Relaxed structures from a DFT study of a single Cu adatom on two layers of pseudomorphic Ni on Cu(100)

They can include metastable forms and reference structures, such as a clean host or a free molecule. Learned potentials proposed many of the starting structures, and made any amorphous part.

A clean slab (Cu64Ni32, net moment 22.6 μB), relaxed in r2SCAN+rVV10 with the first 32 atoms held:
96
Lattice="10.0709 0 0 0 10.0709 0 0 0 24.4" pbc="T T F"
Cu 0 0 2
Cu 2.518 0 2
Cu 5.035 0 2
Cu 7.553 0 2
Cu 0 2.518 2
Cu 2.518 2.518 2
Cu 5.035 2.518 2
Cu 7.553 2.518 2
Cu 0 5.035 2
Cu 2.518 5.035 2
Cu 5.035 5.035 2
Cu 7.553 5.035 2
Cu 0 7.553 2
Cu 2.518 7.553 2
Cu 5.035 7.553 2
Cu 7.553 7.553 2
Cu 1.259 1.259 3.78
Cu 3.777 1.259 3.78
Cu 6.294 1.259 3.78
Cu 8.812 1.259 3.78
Cu 1.259 3.777 3.78
Cu 3.777 3.777 3.78
Cu 6.294 3.777 3.78
Cu 8.812 3.777 3.78
Cu 1.259 6.294 3.78
Cu 3.777 6.294 3.78
Cu 6.294 6.294 3.78
Cu 8.812 6.294 3.78
Cu 1.259 8.812 3.78
Cu 3.777 8.812 3.78
Cu 6.294 8.812 3.78
Cu 8.812 8.812 3.78
Cu 0 0 5.563
Cu 2.518 0 5.563
Cu 5.035 0 5.563
Cu 7.553 0 5.563
Cu 0 2.518 5.563
Cu 2.518 2.518 5.563
Cu 5.035 2.518 5.563
Cu 7.553 2.518 5.563
Cu 0 5.035 5.563
Cu 2.518 5.035 5.563
Cu 5.035 5.035 5.563
Cu 7.553 5.035 5.563
Cu 0 7.553 5.563
Cu 2.518 7.553 5.563
Cu 5.035 7.553 5.563
Cu 7.553 7.553 5.563
Cu 1.259 1.259 7.341
Cu 3.777 1.259 7.341
Cu 6.294 1.259 7.341
Cu 8.812 1.259 7.341
Cu 1.259 3.777 7.341
Cu 3.777 3.777 7.341
Cu 6.294 3.777 7.341
Cu 8.812 3.777 7.341
Cu 1.259 6.294 7.341
Cu 3.777 6.294 7.341
Cu 6.294 6.294 7.341
Cu 8.812 6.294 7.341
Cu 1.259 8.812 7.341
Cu 3.777 8.812 7.341
Cu 6.294 8.812 7.341
Cu 8.812 8.812 7.341
Ni 0 0 9.101
Ni 2.518 0 9.101
Ni 5.035 0 9.101
Ni 7.553 0 9.101
Ni 0 2.518 9.101
Ni 2.518 2.518 9.101
Ni 5.035 2.518 9.101
Ni 7.553 2.518 9.101
Ni 0 5.035 9.101
Ni 2.518 5.035 9.101
Ni 5.035 5.035 9.101
Ni 7.553 5.035 9.101
Ni 0 7.553 9.101
Ni 2.518 7.553 9.101
Ni 5.035 7.553 9.101
Ni 7.553 7.553 9.101
Ni 1.259 1.259 10.684
Ni 3.777 1.259 10.684
Ni 6.294 1.259 10.684
Ni 8.812 1.259 10.684
Ni 1.259 3.777 10.684
Ni 3.777 3.777 10.684
Ni 6.294 3.777 10.684
Ni 8.812 3.777 10.684
Ni 1.259 6.294 10.684
Ni 3.777 6.294 10.684
Ni 6.294 6.294 10.684
Ni 8.812 6.294 10.684
Ni 1.259 8.812 10.684
Ni 3.777 8.812 10.684
Ni 6.294 8.812 10.684
Ni 8.812 8.812 10.684

A clean slab (Cu64Ni32, net moment 19.3 μB), relaxed in PBEsol with the first 32 atoms held:
96
Lattice="10.08 0 0 0 10.08 0 0 0 24.422" pbc="T T F"
Cu 0 0 2.002
Cu 2.52 0 2.002
Cu 5.04 0 2.002
Cu 7.56 0 2.002
Cu 0 2.52 2.002
Cu 2.52 2.52 2.002
Cu 5.04 2.52 2.002
Cu 7.56 2.52 2.002
Cu 0 5.04 2.002
Cu 2.52 5.04 2.002
Cu 5.04 5.04 2.002
Cu 7.56 5.04 2.002
Cu 0 7.56 2.002
Cu 2.52 7.56 2.002
Cu 5.04 7.56 2.002
Cu 7.56 7.56 2.002
Cu 1.26 1.26 3.784
Cu 3.78 1.26 3.784
Cu 6.3 1.26 3.784
Cu 8.82 1.26 3.784
Cu 1.26 3.78 3.784
Cu 3.78 3.78 3.784
Cu 6.3 3.78 3.784
Cu 8.82 3.78 3.784
Cu 1.26 6.3 3.784
Cu 3.78 6.3 3.784
Cu 6.3 6.3 3.784
Cu 8.82 6.3 3.784
Cu 1.26 8.82 3.784
Cu 3.78 8.82 3.784
Cu 6.3 8.82 3.784
Cu 8.82 8.82 3.784
Cu 0 0 5.565
Cu 2.52 0 5.565
Cu 5.04 0 5.565
Cu 7.56 0 5.565
Cu 0 2.52 5.565
Cu 2.52 2.52 5.565
Cu 5.04 2.52 5.565
Cu 7.56 2.52 5.565
Cu 0 5.04 5.565
Cu 2.52 5.04 5.565
Cu 5.04 5.04 5.565
Cu 7.56 5.04 5.565
Cu 0 7.56 5.565
Cu 2.52 7.56 5.565
Cu 5.04 7.56 5.565
Cu 7.56 7.56 5.565
Cu 1.26 1.26 7.342
Cu 3.78 1.26 7.342
Cu 6.3 1.26 7.342
Cu 8.82 1.26 7.342
Cu 1.26 3.78 7.342
Cu 3.78 3.78 7.342
Cu 6.3 3.78 7.342
Cu 8.82 3.78 7.342
Cu 1.26 6.3 7.342
Cu 3.78 6.3 7.342
Cu 6.3 6.3 7.342
Cu 8.82 6.3 7.342
Cu 1.26 8.82 7.342
Cu 3.78 8.82 7.342
Cu 6.3 8.82 7.342
Cu 8.82 8.82 7.342
Ni 0 0 9.09
Ni 2.52 0 9.09
Ni 5.04 0 9.09
Ni 7.56 0 9.09
Ni 0 2.52 9.09
Ni 2.52 2.52 9.09
Ni 5.04 2.52 9.09
Ni 7.56 2.52 9.09
Ni 0 5.04 9.09
Ni 2.52 5.04 9.09
Ni 5.04 5.04 9.09
Ni 7.56 5.04 9.09
Ni 0 7.56 9.09
Ni 2.52 7.56 9.09
Ni 5.04 7.56 9.09
Ni 7.56 7.56 9.09
Ni 1.26 1.26 10.674
Ni 3.78 1.26 10.674
Ni 6.3 1.26 10.674
Ni 8.82 1.26 10.674
Ni 1.26 3.78 10.674
Ni 3.78 3.78 10.674
Ni 6.3 3.78 10.674
Ni 8.82 3.78 10.674
Ni 1.26 6.3 10.674
Ni 3.78 6.3 10.674
Ni 6.3 6.3 10.674
Ni 8.82 6.3 10.674
Ni 1.26 8.82 10.674
Ni 3.78 8.82 10.674
Ni 6.3 8.82 10.674
Ni 8.82 8.82 10.674

A clean slab (Cu64Ni32, net moment 20.5 μB), relaxed in RPBE with the first 32 atoms held:
96
Lattice="10.3891 0 0 0 10.3891 0 0 0 25.171" pbc="T T F"
Cu 0 0 2.063
Cu 2.597 0 2.063
Cu 5.195 0 2.063
Cu 7.792 0 2.063
Cu 0 2.597 2.063
Cu 2.597 2.597 2.063
Cu 5.195 2.597 2.063
Cu 7.792 2.597 2.063
Cu 0 5.195 2.063
Cu 2.597 5.195 2.063
Cu 5.195 5.195 2.063
Cu 7.792 5.195 2.063
Cu 0 7.792 2.063
Cu 2.597 7.792 2.063
Cu 5.195 7.792 2.063
Cu 7.792 7.792 2.063
Cu 1.299 1.299 3.9
Cu 3.896 1.299 3.9
Cu 6.493 1.299 3.9
Cu 9.091 1.299 3.9
Cu 1.299 3.896 3.9
Cu 3.896 3.896 3.9
Cu 6.493 3.896 3.9
Cu 9.091 3.896 3.9
Cu 1.299 6.493 3.9
Cu 3.896 6.493 3.9
Cu 6.493 6.493 3.9
Cu 9.091 6.493 3.9
Cu 1.299 9.091 3.9
Cu 3.896 9.091 3.9
Cu 6.493 9.091 3.9
Cu 9.091 9.091 3.9
Cu 0 0 5.737
Cu 2.597 0 5.737
Cu 5.195 0 5.737
Cu 7.792 0 5.737
Cu 0 2.597 5.737
Cu 2.597 2.597 5.737
Cu 5.195 2.597 5.737
Cu 7.792 2.597 5.737
Cu 0 5.195 5.737
Cu 2.597 5.195 5.737
Cu 5.195 5.195 5.737
Cu 7.792 5.195 5.737
Cu 0 7.792 5.737
Cu 2.597 7.792 5.737
Cu 5.195 7.792 5.737
Cu 7.792 7.792 5.737
Cu 1.299 1.299 7.57
Cu 3.896 1.299 7.57
Cu 6.493 1.299 7.57
Cu 9.091 1.299 7.57
Cu 1.299 3.896 7.57
Cu 3.896 3.896 7.57
Cu 6.493 3.896 7.57
Cu 9.091 3.896 7.57
Cu 1.299 6.493 7.57
Cu 3.896 6.493 7.57
Cu 6.493 6.493 7.57
Cu 9.091 6.493 7.57
Cu 1.299 9.091 7.57
Cu 3.896 9.091 7.57
Cu 6.493 9.091 7.57
Cu 9.091 9.091 7.57
Ni 0 0 9.369
Ni 2.597 0 9.369
Ni 5.195 0 9.369
Ni 7.792 0 9.369
Ni 0 2.597 9.369
Ni 2.597 2.597 9.369
Ni 5.195 2.597 9.369
Ni 7.792 2.597 9.369
Ni 0 5.195 9.369
Ni 2.597 5.195 9.369
Ni 5.195 5.195 9.369
Ni 7.792 5.195 9.369
Ni 0 7.792 9.369
Ni 2.597 7.792 9.369
Ni 5.195 7.792 9.369
Ni 7.792 7.792 9.369
Ni 1.299 1.299 10.978
Ni 3.896 1.299 10.978
Ni 6.493 1.299 10.978
Ni 9.091 1.299 10.978
Ni 1.299 3.896 10.978
Ni 3.896 3.896 10.978
Ni 6.493 3.896 10.978
Ni 9.091 3.896 10.978
Ni 1.299 6.493 10.978
Ni 3.896 6.493 10.978
Ni 6.493 6.493 10.978
Ni 9.091 6.493 10.978
Ni 1.299 9.091 10.978
Ni 3.896 9.091 10.978
Ni 6.493 9.091 10.978
Ni 9.091 9.091 10.978
